Relaxed crystal structures

WMoSe4 (Pm), relaxed in r2SCAN+rVV10:
{"group": "Pm", "cell": {"a": 5.727, "b": 3.306, "c": 6.827, "beta": 106.23}, "sites": [["Mo", "1a", 0, 0, 0], ["W", "1b", 0.5023, 0.5, 0], ["Se", "1a", 0.4189, 0, 0.253], ["Se", "1a", 0.2504, 0, 0.7473], ["Se", "1b", 0.9187, 0.5, 0.2534], ["Se", "1b", 0.7498, 0.5, 0.7467]]}

HfSnSe4 (Pmc21), relaxed in r2SCAN+rVV10:
{"group": "Pmc2_1", "cell": {"a": 3.779, "b": 6.645, "c": 12.495}, "sites": [["Hf", "2a", 0, 0.3308, 0], ["Sn", "2b", 0.5, 0.8305, 0.0031], ["Se", "2a", 0, -0.0014, 0.127], ["Se", "2b", 0.5, 0.4877, 0.1269], ["Se", "2a", 0, 0.6662, 0.8771], ["Se", "2b", 0.5, 0.1725, 0.8756]]}

HfSnSe4 (P2/m), relaxed in r2SCAN+rVV10:
{"group": "P2/m", "cell": {"a": 6.652, "b": 3.78, "c": 6.201, "beta": 88.5}, "sites": [["Hf", "1a", 0, 0, 0], ["Sn", "1e", 0.5, 0.5, 0], ["Se", "2m", 0.3273, 0, 0.2516], ["Se", "2n", 0.8365, 0.5, 0.2532]]}

HfZrSe4 (Pmc21), relaxed in r2SCAN+rVV10:
{"group": "Pmc2_1", "cell": {"a": 3.771, "b": 6.533, "c": 12.56}, "sites": [["Hf", "2a", 0, 0.3333, 0], ["Zr", "2b", 0.5, 0.8333, -0.0001], ["Se", "2a", 0, 0.0026, 0.1249], ["Se", "2b", 0.5, 0.4974, 0.1243], ["Se", "2a", 0, 0.6639, 0.8754], ["Se", "2b", 0.5, 0.1691, 0.8759]]}

GeSiSe4 (P-42m), relaxed in r2SCAN+rVV10:
{"group": "P-42m", "cell": {"a": 5.103, "c": 5.86}, "sites": [["Si", "1a", 0, 0, 0], ["Ge", "1d", 0.5, 0.5, 0], ["Se", "4n", 0.2418, 0.2418, 0.2538]]}

WMoSe4 (Ama2), relaxed in r2SCAN+rVV10:
{"group": "Ama2", "cell": {"a": 13.654, "b": 21.655, "c": 8.751}, "sites": [["Mo", "4b", 0.25, 0.9836, 0], ["Mo", "4b", 0.25, 0.0845, 0.2999], ["Mo", "4b", 0.25, 0.1842, 0.6002], ["Mo", "4b", 0.25, 0.2838, 0.9014], ["Mo", "4b", 0.25, 0.3841, 0.2011], ["W", "4b", 0.25, 0.9345, 0.3512], ["W", "4b", 0.25, 0.0346, 0.6491], ["W", "4b", 0.25, 0.134, 0.9483], ["W", "4b", 0.25, 0.2346, 0.2497], ["W", "4b", 0.25, 0.334, 0.5511], ["Se", "8c", 0.1294, 0.0018, 0.2156], ["Se", "8c", 0.1283, 0.1022, 0.5148], ["Se", "8c", 0.1282, 0.2015, 0.8151], ["Se", "8c", 0.1282, 0.3019, 0.116], ["Se", "8c", 0.1284, 0.401, 0.4166], ["Se", "8c", 0.1285, 0.9521, 0.5665], ["Se", "8c", 0.1286, 0.0512, 0.8646], ["Se", "8c", 0.129, 0.1519, 0.1637], ["Se", "8c", 0.1283, 0.2517, 0.4657], ["Se", "8c", 0.1289, 0.3517, 0.7674]]}

HfZrSe4 (C2/c), relaxed in r2SCAN+rVV10:
{"group": "C2/c", "cell": {"a": 24.697, "b": 9.979, "c": 13.299, "beta": 102.24}, "sites": [["Hf", "4a", 0, 0, 0], ["Hf", "8f", 0.1002, 0.2987, 0.0019], ["Hf", "8f", 0.2003, 0.5996, 0.0005], ["Zr", "4c", 0.25, 0.25, 0], ["Zr", "8f", 0.0502, 0.6499, -0.0008], ["Zr", "8f", 0.1501, 0.9493, -0.0004], ["Se", "8f", 0.0314, 0.2132, 0.1212], ["Se", "8f", 0.1319, 0.5136, 0.1199], ["Se", "8f", 0.2321, 0.814, 0.1204], ["Se", "8f", 0.332, 0.1156, 0.1187], ["Se", "8f", 0.4321, 0.4145, 0.1193], ["Se", "8f", 0.9806, 0.5676, 0.1184], ["Se", "8f", 0.0813, 0.8651, 0.1199], ["Se", "8f", 0.1813, 0.1648, 0.1216], ["Se", "8f", 0.2813, 0.4661, 0.1211], ["Se", "8f", 0.3804, 0.767, 0.1211]]}

WMoSe4 (P-6m2), relaxed in r2SCAN+rVV10:
{"group": "P-6m2", "cell": {"a": 3.302, "c": 13.121}, "sites": [["W", "1a", 0, 0, 0], ["Mo", "1d", "1/3", "2/3", 0.5], ["Se", "2g", 0, 0, 0.3736], ["Se", "2h", "1/3", "2/3", 0.1269]]}

HfZrSe4 (P2/m), relaxed in rev-vdW-DF2:
{"group": "P2/m", "cell": {"a": 6.159, "b": 3.751, "c": 6.496, "beta": 89.98}, "sites": [["Hf", "1a", 0, 0, 0], ["Zr", "1f", 0, 0.5, 0.5], ["Se", "2m", 0.2586, 0, 0.3309], ["Se", "2n", 0.2574, 0.5, 0.8356]]}

HfZrSe4 (P-3m1), relaxed in r2SCAN+rVV10:
{"group": "P-3m1", "cell": {"a": 3.77, "c": 12.39}, "sites": [["Hf", "1a", 0, 0, 0], ["Zr", "1b", 0, 0, 0.5], ["Se", "2d", "1/3", "2/3", 0.1252], ["Se", "2d", "1/3", "2/3", 0.6273]]}
